Relaxed point defects in Ba2ZnP2O8 (C2/m)

Each is one defect in a periodic cell, named by the atoms that it adds and removes. Nearby atoms may have rearranged, and its site needn't be the most stable one. Unless it was free, the lattice is the bulk crystal's, which may come from another functional.

P in place of one O atom (Ba10O39P11Zn5, charge +1), loosely relaxed in r2SCAN:
65
Lattice="6.1014 -7.7981 0.0108 -7.9398 -2.5993 6.616 -4.2629 -7.7981 -6.6377" pbc="T T T"
O -2.467 -9.389 -6.186
Zn -4.367 -8.573 -5.877
P -2.808 -10.501 -5.173
Ba -0.792 -13.087 -4.655
O -4.192 -10.078 -4.571
O 1.741 -12.435 -4.392
O -1.74 -10.557 -4.095
O -8.566 -10.322 -2.37
O -2.497 -12.986 -2.302
O 3.606 -10.495 -2.298
O -2.446 -7.803 -2.349
O -6.074 -10.249 -2.165
O -0.007 -13.094 -2.077
O 0.056 -7.804 -2.126
Ba -3.448 -15.511 -2.024
Ba -3.449 -10.371 -1.852
Ba 2.705 -7.819 -1.923
Ba -3.48 -5.239 -1.898
P -7.379 -10.295 -1.393
P -1.26 -7.813 -1.372
P -1.316 -13.007 -1.315
P -1.319 -2.675 -1.325
O -7.479 -11.552 -0.491
O -7.56 -9.069 -0.455
O -1.404 -9.063 -0.459
O -1.405 -6.566 -0.452
O -7.662 -14.156 -0.43
O -1.496 -14.229 -0.372
O -1.418 -11.733 -0.432
O 4.569 -9.239 -0.377
O -1.385 -3.924 -0.406
P -5.672 -17.026 -0.07
Zn -6.119 -12.866 -0.054
Zn 0 -10.413 -0.056
Zn -6.153 -7.766 0.003
Zn 0.019 -5.29 0.003
O -4.751 -14.235 0.307
O 1.498 -6.612 0.307
O -4.648 -11.605 0.411
O -4.717 -9.104 0.436
O 1.416 -9.113 0.4
O -4.724 -6.463 0.401
O -4.702 -3.968 0.373
O 1.353 -4.039 0.73
P -5.081 -15.403 1.274
P -4.79 -10.365 1.336
P 1.319 -7.828 1.263
P -4.86 -5.204 1.301
Ba -2.641 -7.766 1.814
Ba -2.686 -13.005 1.899
Ba -8.659 -10.45 1.914
Ba -2.717 -2.686 1.907
O -9.905 -8.045 1.966
O 0.011 -7.732 2.029
O -6.08 -10.412 2.135
O -6.169 -5.18 2.064
O 2.51 -7.836 2.24
O -3.579 -10.359 2.285
O -3.672 -5.208 2.28
O -4.379 -7.72 4.324
O -1.883 -7.246 4.377
O -7.948 -5.206 4.536
Ba -5.358 -5.035 4.643
P -3.151 -7.453 5.165
O -2.972 -8.784 6.072

P in place of one O atom (Ba10O39P11Zn5, charge +3), loosely relaxed in r2SCAN:
65
Lattice="6.1014 -7.7981 0.0108 -7.9398 -2.5993 6.616 -4.2629 -7.7981 -6.6377" pbc="T T T"
O -2.127 -9.795 -6.1
O -4.441 -9.16 -5.143
P -3.151 -9.938 -5.011
Ba -1.011 -12.951 -4.699
O 1.64 -13.279 -4.543
O -3.338 -11.336 -4.505
O -2.304 -6.475 -3.871
O -2.402 -9.105 -3.744
P -2.969 -7.749 -3.006
O 3.834 -10.647 -2.497
O -8.459 -10.312 -2.525
O -5.947 -10.191 -2.484
O -0.052 -7.678 -2.364
O -0.09 -12.847 -2.166
O -2.552 -13.139 -2.144
Ba -3.449 -15.666 -1.923
Ba 2.598 -7.662 -1.928
Ba -3.551 -10.771 -1.771
Ba -3.679 -4.91 -1.844
P -7.2 -10.296 -1.651
P -1.31 -7.783 -1.545
P -1.179 -2.626 -1.454
P -1.295 -13.032 -1.262
O -7.217 -11.592 -0.788
O -1.496 -9.092 -0.766
O 4.553 -9.088 -0.764
O -7.331 -9.105 -0.658
O -1.617 -6.57 -0.649
O -1.249 -14.284 -0.371
O -1.301 -3.747 -0.352
O -7.382 -14.289 -0.309
O -1.461 -11.784 -0.334
Zn -5.91 -7.818 -0.132
Zn -6.053 -12.998 -0.033
Zn -0.099 -10.384 -0.021
Zn -0.278 -5.275 0
Zn 5.716 -7.799 0.08
O 1.21 -8.898 0.271
O -4.569 -6.437 0.308
O -10.939 -9.42 0.372
O -4.664 -9.351 0.381
O 1.216 -6.357 0.367
O -4.752 -3.902 0.398
O -4.597 -11.907 0.487
O -4.156 -14.937 1.053
P 1.133 -7.681 1.243
P -4.686 -10.571 1.343
P -4.73 -5.208 1.269
Ba -8.335 -10.459 1.424
P -4.96 -16.134 1.467
Ba -2.718 -2.443 1.696
Ba -2.451 -13.071 1.93
Ba -2.701 -7.82 1.94
O -0.137 -7.698 2.06
O 2.378 -7.688 2.128
O -5.983 -5.329 2.099
O -5.962 -10.623 2.155
O -3.461 -10.505 2.245
O -3.478 -5.146 2.15
O -4.286 -7.628 4.384
O -7.738 -5.231 4.559
Ba -5.126 -5.075 4.592
O -1.806 -7.868 4.65
P -3.123 -7.746 5.379
O -3.458 -8.955 6.294

P in place of one O atom (Ba10O39P11Zn5, charge -1), loosely relaxed in r2SCAN:
65
Lattice="6.1014 -7.7981 0.0108 -7.9398 -2.5993 6.616 -4.2629 -7.7981 -6.6377" pbc="T T T"
Zn 1.817 -15.596 -6.607
O -2.901 -9.168 -6.308
P -3.038 -10.433 -5.398
Ba -0.801 -12.931 -4.642
O -4.325 -10.41 -4.601
O 1.846 -12.953 -4.485
O -1.832 -10.446 -4.469
O -1.81 -15.467 -4.192
O -2.501 -7.835 -2.491
O -8.595 -10.38 -2.333
O 3.642 -10.42 -2.305
P 0.14 -9.286 -2.303
O -2.469 -12.974 -2.221
O -6.088 -10.446 -2.162
O 0.027 -13.08 -2.036
Ba -3.445 -15.538 -1.869
Ba -3.425 -10.423 -1.938
Ba 2.759 -7.777 -1.915
Ba -3.396 -5.235 -1.918
P -1.342 -8.029 -1.458
P -7.387 -10.389 -1.382
P -1.27 -12.996 -1.252
P -1.277 -2.631 -1.336
O -1.012 -6.544 -1.036
O -7.489 -9.116 -0.5
O -7.512 -14.317 -0.366
O -7.539 -11.626 -0.445
O 4.675 -9.157 -0.424
O -1.398 -3.879 -0.424
O -1.431 -14.253 -0.335
O -1.38 -11.755 -0.334
Zn 0.178 -10.388 -0.32
O -1.868 -8.784 -0.226
Zn 0.097 -5.292 -0.124
Zn -6.084 -7.777 -0.006
Zn -6.137 -12.964 0.06
O -4.681 -9.136 0.306
O 1.546 -6.657 0.343
O 1.363 -3.889 0.323
O -4.694 -14.316 0.401
O -10.818 -9.035 0.413
O -4.609 -3.972 0.381
O -4.653 -6.465 0.458
O -4.809 -11.624 0.57
O 1.153 -9.114 0.932
P -4.808 -15.564 1.325
P -4.862 -10.271 1.34
P -4.785 -5.178 1.328
P 1.247 -7.684 1.477
Ba -8.79 -10.413 1.779
Ba -2.653 -12.916 1.909
Ba -2.706 -2.563 1.891
Ba -2.644 -7.736 1.998
O -6.147 -10.06 2.116
O -6.089 -5.167 2.104
O -9.686 -7.77 2.239
O -0.028 -7.253 2.2
O -3.659 -10.288 2.307
O -3.599 -5.172 2.316
O -4.316 -7.768 4.405
O -7.912 -5.199 4.501
O -1.819 -7.801 4.593
Ba -5.279 -5.187 4.694
P -3.12 -7.779 5.37
O -3.247 -9.03 6.288

P in place of one O atom (Ba10O39P11Zn5, charge -3), loosely relaxed in r2SCAN:
65
Lattice="6.1014 -7.7981 0.0108 -7.9398 -2.5993 6.616 -4.2629 -7.7981 -6.6377" pbc="T T T"
O -2.905 -9.291 -6.011
P -2.908 -10.652 -5.307
Zn -4.551 -7.875 -5.104
Ba -0.687 -13.19 -4.811
O 1.934 -12.491 -4.657
O -4.222 -11.018 -4.6
O -1.745 -10.689 -4.301
O 3.652 -10.281 -2.457
P -3.422 -7.831 -2.465
O -2.385 -13.2 -2.352
O 0.059 -12.659 -2.251
O -8.549 -10.451 -2.337
O -6.103 -11.003 -2.22
O -0.354 -7.838 -2.167
Ba -3.484 -4.853 -1.963
Ba -3.419 -15.72 -1.895
Ba -3.542 -10.853 -1.906
Ba 2.583 -7.72 -1.832
P -1.159 -13.052 -1.431
P -7.307 -10.517 -1.418
P -1.312 -2.451 -1.411
P -1.593 -7.823 -1.258
O -7.103 -9.125 -0.821
Zn -5.397 -7.801 -0.824
O -7.081 -6.555 -0.667
O -1.35 -3.82 -0.633
O -7.497 -14.216 -0.544
O -1.458 -11.875 -0.431
O 4.454 -9.151 -0.416
O -7.596 -11.557 -0.295
O -1.554 -9.111 -0.345
O -1.512 -6.551 -0.338
Zn -6.108 -13.015 0.036
Zn -0.106 -10.409 -0.023
Zn -0.059 -5.157 0.026
O -4.452 -14.252 0.215
O 1.568 -3.957 0.233
O 1.302 -9.034 0.336
O -4.547 -6.344 0.406
O -4.729 -3.855 0.413
O -4.616 -9.18 0.466
O -10.718 -8.936 0.487
O 1.25 -6.56 0.519
O -4.798 -11.663 0.587
P -4.686 -15.407 1.256
P 1.154 -7.867 1.349
P -4.767 -5.132 1.318
P -4.874 -10.347 1.425
Ba -2.555 -2.533 1.841
Ba -2.587 -12.901 1.892
Ba -8.876 -10.412 1.851
Ba -2.737 -7.756 1.924
O -0.13 -7.969 2.145
O -6.07 -5.162 2.103
O -6.187 -10.265 2.185
O 2.346 -7.897 2.306
O -9.635 -7.591 2.277
O -3.574 -5.062 2.282
O -3.693 -10.381 2.415
O -4.347 -7.584 4.173
O -1.86 -7.781 4.48
O -7.93 -4.928 4.465
Ba -5.339 -5.098 4.744
P -3.195 -7.71 5.206
O -3.511 -8.9 6.093

P in place of one O atom (Ba10O39P11Zn5, charge +2, atomic moments summing to 0.5 μB), loosely relaxed in r2SCAN:
65
Lattice="6.1014 -7.7981 0.0108 -7.9398 -2.5993 6.616 -4.2629 -7.7981 -6.6377" pbc="T T T"
O -2.49 -9.374 -6.204
Zn -4.39 -8.73 -6.013
P -2.807 -10.498 -5.179
Ba -0.84 -13.073 -4.613
O -4.197 -10.088 -4.58
O 1.755 -12.445 -4.413
O -1.732 -10.533 -4.114
O 3.612 -10.545 -2.36
O -2.447 -7.802 -2.354
O -2.484 -12.976 -2.301
O -8.608 -10.31 -2.346
O -6.105 -10.267 -2.152
O 0.003 -13.072 -2.073
O 0.053 -7.815 -2.129
Ba -3.392 -15.493 -2.05
Ba -3.469 -10.358 -1.857
Ba 2.668 -7.832 -1.947
Ba -3.488 -5.266 -1.857
P -7.409 -10.293 -1.379
P -1.263 -7.815 -1.374
P -1.336 -2.698 -1.368
P -1.304 -12.992 -1.308
O -7.522 -11.556 -0.481
O -1.408 -9.06 -0.459
O -1.4 -6.567 -0.455
O -7.594 -14.171 -0.43
O -1.487 -14.218 -0.373
O -1.414 -11.72 -0.427
O 4.501 -9.247 -0.436
O -7.578 -9.069 -0.439
O -1.382 -3.925 -0.426
Zn -6.117 -12.804 -0.056
Zn 0.007 -10.404 -0.046
Zn -6.158 -7.764 0.011
Zn 0.025 -5.296 -0.006
P -5.853 -17.013 0.136
O -4.729 -14.205 0.28
O 1.515 -6.603 0.3
O -4.64 -11.594 0.409
O -4.716 -9.095 0.422
O 1.42 -9.104 0.4
O -4.723 -6.461 0.414
O -4.692 -3.965 0.39
O 1.362 -4.032 0.719
P -5.026 -15.313 1.282
P -4.787 -10.347 1.329
P 1.329 -7.816 1.257
P -4.849 -5.204 1.315
Ba -2.63 -7.766 1.809
Ba -2.633 -12.936 1.896
Ba -8.636 -10.468 1.93
O -9.882 -8.044 1.927
Ba -2.729 -2.687 1.924
O 0.024 -7.714 2.026
O -6.082 -10.402 2.118
O -6.155 -5.171 2.082
O 2.518 -7.831 2.242
O -3.581 -10.341 2.282
O -3.659 -5.21 2.292
O -4.348 -7.731 4.331
O -1.825 -7.394 4.425
O -7.944 -5.174 4.539
Ba -5.336 -5.069 4.63
P -3.128 -7.466 5.166
O -3.014 -8.826 6.123

P in place of one O atom (Ba10O39P11Zn5, charge +4, atomic moments summing to 0.6 μB), loosely relaxed in r2SCAN:
65
Lattice="6.1014 -7.7981 0.0108 -7.9398 -2.5993 6.616 -4.2629 -7.7981 -6.6377" pbc="T T T"
O -2.325 -9.484 -6.209
P -3.197 -9.847 -5.055
O -4.413 -8.915 -4.852
O 1.959 -12.553 -4.755
Ba -0.947 -12.973 -4.731
O -3.417 -11.297 -4.743
O -2.943 -6.729 -3.771
O -2.333 -9.241 -3.708
P -3.107 -8.042 -2.946
O -5.983 -10.405 -2.464
O 3.802 -10.447 -2.435
O -0.196 -7.716 -2.364
O -2.421 -13.187 -2.295
O 0.056 -13.103 -2.226
Ba -3.443 -15.673 -2.047
Ba 2.663 -7.741 -1.954
Ba -3.597 -10.949 -1.766
Ba -3.557 -4.804 -1.845
P -7.253 -10.331 -1.648
P -1.193 -13.117 -1.358
P -1.332 -7.821 -1.398
P -1.143 -2.587 -1.446
O -7.328 -9.052 -0.774
O -7.391 -11.524 -0.662
O -1.529 -9.109 -0.627
O 4.73 -9.082 -0.641
O -1.662 -6.569 -0.607
O -1.33 -11.798 -0.527
O -1.272 -14.289 -0.374
O -1.329 -3.759 -0.401
O -7.583 -14.243 -0.337
Zn -5.905 -7.821 -0.154
Zn -0.024 -10.427 -0.054
Zn -0.253 -5.22 0.032
Zn -6.277 -12.952 0.074
Zn 5.811 -7.722 0.119
O 1.219 -8.901 0.191
O -4.728 -9.434 0.336
O -10.957 -9.168 0.338
O -4.551 -6.461 0.282
O 1.198 -6.363 0.324
O -4.685 -3.918 0.384
O -4.688 -11.991 0.505
P 1.124 -7.696 1.183
P -4.693 -5.234 1.248
P -4.763 -10.622 1.332
P -4.808 -16.005 1.527
Ba -8.403 -10.195 1.459
O -9.535 -7.639 1.647
Ba -2.68 -2.469 1.712
Ba -2.413 -13.021 1.916
Ba -2.747 -7.867 1.984
O -0.145 -7.742 2.002
O -6.04 -10.656 2.149
O 2.374 -7.706 2.061
O -5.959 -5.319 2.063
O -3.445 -5.188 2.131
O -3.53 -10.54 2.222
O -4.223 -2.534 4.077
O -4.289 -7.718 4.353
O -7.735 -5.291 4.517
Ba -5.142 -5.106 4.578
O -1.799 -7.715 4.714
P -3.154 -7.715 5.384
O -3.423 -8.923 6.329

P in place of one O atom (Ba10O39P11Zn5, charge -2, atomic moments summing to 0.5 μB), loosely relaxed in r2SCAN:
65
Lattice="6.1014 -7.7981 0.0108 -7.9398 -2.5993 6.616 -4.2629 -7.7981 -6.6377" pbc="T T T"
O -2.965 -9.227 -6.081
Zn -4.497 -7.786 -5.843
P -2.957 -10.569 -5.313
Ba -0.723 -13.097 -4.79
O 1.896 -12.496 -4.621
O -4.248 -10.863 -4.555
O -1.748 -10.575 -4.366
P -3.456 -7.818 -2.462
O -2.376 -13.157 -2.365
O -8.566 -10.467 -2.323
O 3.662 -10.228 -2.345
O 0.056 -12.607 -2.243
O -6.113 -10.976 -2.208
O -0.379 -7.818 -2.193
Ba -3.369 -15.699 -1.909
Ba -3.548 -10.796 -1.881
Ba 2.579 -7.715 -1.851
Ba -3.494 -4.857 -1.923
P -1.157 -13.025 -1.428
P -7.328 -10.534 -1.398
P -1.262 -2.45 -1.355
P -1.616 -7.813 -1.288
O -7.153 -9.156 -0.758
Zn -5.411 -7.809 -0.784
O -7.086 -6.553 -0.705
O -7.471 -14.288 -0.509
O -1.37 -3.786 -0.54
O -1.462 -11.878 -0.398
O -1.572 -9.097 -0.369
O 4.616 -9.093 -0.364
O -1.541 -6.541 -0.365
O -7.602 -11.611 -0.303
Zn -6.111 -13.019 0.035
Zn -0.116 -10.398 -0.018
Zn -0.075 -5.177 0.002
O -4.483 -14.294 0.218
O 1.312 -9.029 0.315
O 1.499 -3.916 0.27
O -4.543 -6.344 0.412
O -4.619 -9.201 0.482
O -10.848 -8.972 0.495
O 1.278 -6.544 0.465
O -4.76 -3.854 0.487
O -4.791 -11.69 0.59
P -4.746 -15.425 1.27
P 1.183 -7.844 1.313
P -4.866 -10.375 1.434
P -4.787 -5.16 1.352
Ba -8.867 -10.393 1.835
Ba -2.594 -12.94 1.905
Ba -2.726 -7.776 1.927
Ba -2.587 -2.561 1.883
O -0.092 -7.922 2.127
O -6.09 -5.244 2.131
O -6.179 -10.299 2.196
O 2.395 -7.869 2.253
O -9.668 -7.645 2.253
O -3.602 -5.099 2.333
O -3.682 -10.411 2.423
O -4.311 -7.734 4.272
O -1.808 -7.813 4.484
O -7.902 -4.998 4.486
Ba -5.296 -5.167 4.74
P -3.114 -7.781 5.252
O -3.326 -8.993 6.171

P in place of one Zn atom (Ba10O40P11Zn4, charge +3), loosely relaxed in r2SCAN:
65
Lattice="6.1014 -7.7981 0.0108 -7.9398 -2.5993 6.616 -4.2629 -7.7981 -6.6377" pbc="T T T"
O 1.792 -14.546 -5.387
P -3.068 -10.208 -5.365
Ba -0.901 -12.915 -4.608
O -4.331 -10.094 -4.592
O -1.812 -10.097 -4.551
O 1.68 -12.204 -4.342
O -2.468 -12.963 -2.294
O -8.587 -10.537 -2.273
O -2.565 -7.732 -2.209
O -0.039 -7.57 -2.164
Ba -3.322 -15.622 -2.053
O 0.012 -13 -2.076
O -6.085 -10.532 -2.108
O 3.65 -10.129 -2.028
Ba 2.519 -7.768 -1.99
Ba -3.457 -10.364 -1.886
Ba -3.514 -5.134 -1.752
P -1.29 -13.006 -1.296
P -7.376 -10.552 -1.318
P -1.311 -7.693 -1.342
P -1.19 -2.431 -1.237
O -1.318 -8.985 -0.472
O -1.431 -14.302 -0.433
O -7.513 -11.852 -0.445
O -1.417 -11.769 -0.358
O -7.514 -9.294 -0.4
O -1.432 -6.438 -0.397
O -7.353 -14.857 -0.315
O 4.893 -8.703 -0.198
O -1.306 -3.576 -0.239
P -6.101 -18.126 0.017
Zn -6.103 -13.196 -0.004
Zn 0.007 -10.378 0.002
Zn -6.105 -7.906 -0.048
Zn -0.015 -5.163 0.038
O -4.785 -14.942 0.237
O -10.981 -11.298 0.218
O -4.715 -9.331 0.333
O 1.482 -8.996 0.3
O 1.329 -3.574 0.295
O -4.712 -11.892 0.414
O -4.738 -6.523 0.385
O 1.434 -6.441 0.4
O -4.777 -3.989 0.518
P 1.323 -7.768 1.248
P -4.799 -10.573 1.27
P -4.876 -5.306 1.351
P -5.224 -15.591 1.534
Ba -2.622 -7.887 1.755
Ba -2.625 -13.043 1.871
Ba -8.627 -10.346 1.912
O 0.025 -7.834 2.018
Ba -2.762 -2.636 1.998
O -6.079 -10.544 2.086
O -3.563 -10.553 2.174
O 2.524 -7.757 2.214
O -6.164 -5.39 2.155
O -3.67 -5.323 2.305
O -10.155 -8.217 2.354
O -3.872 -8.274 4.313
O -1.628 -7.114 4.264
Ba -5.186 -5.308 4.635
O -7.87 -4.923 4.595
P -2.661 -7.819 5.069
O -1.787 -9.361 5.436

P in place of one Zn atom (Ba10O40P11Zn4, charge +2, atomic moments summing to 0.6 μB), loosely relaxed in r2SCAN:
65
Lattice="6.1014 -7.7981 0.0108 -7.9398 -2.5993 6.616 -4.2629 -7.7981 -6.6377" pbc="T T T"
O -3.176 -8.9 -6.378
P -4.41 -7.807 -6.391
P -3.109 -10.272 -5.375
Ba -0.914 -12.881 -4.61
O -1.838 -10.123 -4.572
O -4.346 -10.256 -4.538
O 1.724 -12.796 -4.395
O -2.478 -12.934 -2.281
O -8.611 -10.485 -2.274
O -2.492 -7.752 -2.301
O 0.016 -7.693 -2.151
O 0.008 -12.875 -2.079
O -6.104 -10.476 -2.113
O 3.645 -10.263 -2.122
Ba -3.319 -15.59 -1.993
Ba 2.601 -7.804 -1.965
Ba -3.478 -10.349 -1.877
Ba -3.48 -5.161 -1.812
P -1.28 -7.749 -1.363
P -1.288 -12.957 -1.296
P -7.397 -10.498 -1.326
P -1.214 -2.541 -1.264
O -1.394 -14.273 -0.463
O -7.522 -11.798 -0.452
O -1.361 -9.026 -0.476
O -7.529 -9.25 -0.398
O -1.409 -6.504 -0.426
O -7.414 -14.718 -0.277
O -1.445 -11.748 -0.332
O 4.833 -9.013 -0.266
O -1.358 -3.752 -0.325
Zn -6.09 -13.083 -0.027
Zn 0.003 -10.381 0.003
Zn -6.111 -7.848 -0.035
Zn 0.001 -5.207 0.002
O -4.734 -14.518 0.334
O 1.324 -3.674 0.328
O -4.702 -11.735 0.408
O -4.712 -9.207 0.375
O 1.452 -9.003 0.364
O -4.703 -6.477 0.376
O 1.475 -6.466 0.384
O -4.752 -3.956 0.497
O -11.149 -9.236 0.643
P -4.811 -10.458 1.299
P 1.334 -7.75 1.28
P -4.854 -5.265 1.34
P -4.965 -15.587 1.415
Ba -2.616 -7.838 1.801
Ba -2.642 -13.016 1.89
Ba -8.681 -10.308 1.918
Ba -2.748 -2.627 1.967
O -6.102 -10.452 2.098
O 0.035 -7.741 2.058
O -6.147 -5.344 2.132
O -3.6 -10.447 2.242
O 2.538 -7.746 2.242
O -9.818 -7.873 2.266
O -3.653 -5.276 2.304
O -4.134 -8.012 4.362
O -1.667 -7.509 4.393
O -7.889 -5.104 4.546
Ba -5.232 -5.306 4.647
P -2.878 -7.863 5.191
O -2.626 -9.442 5.746
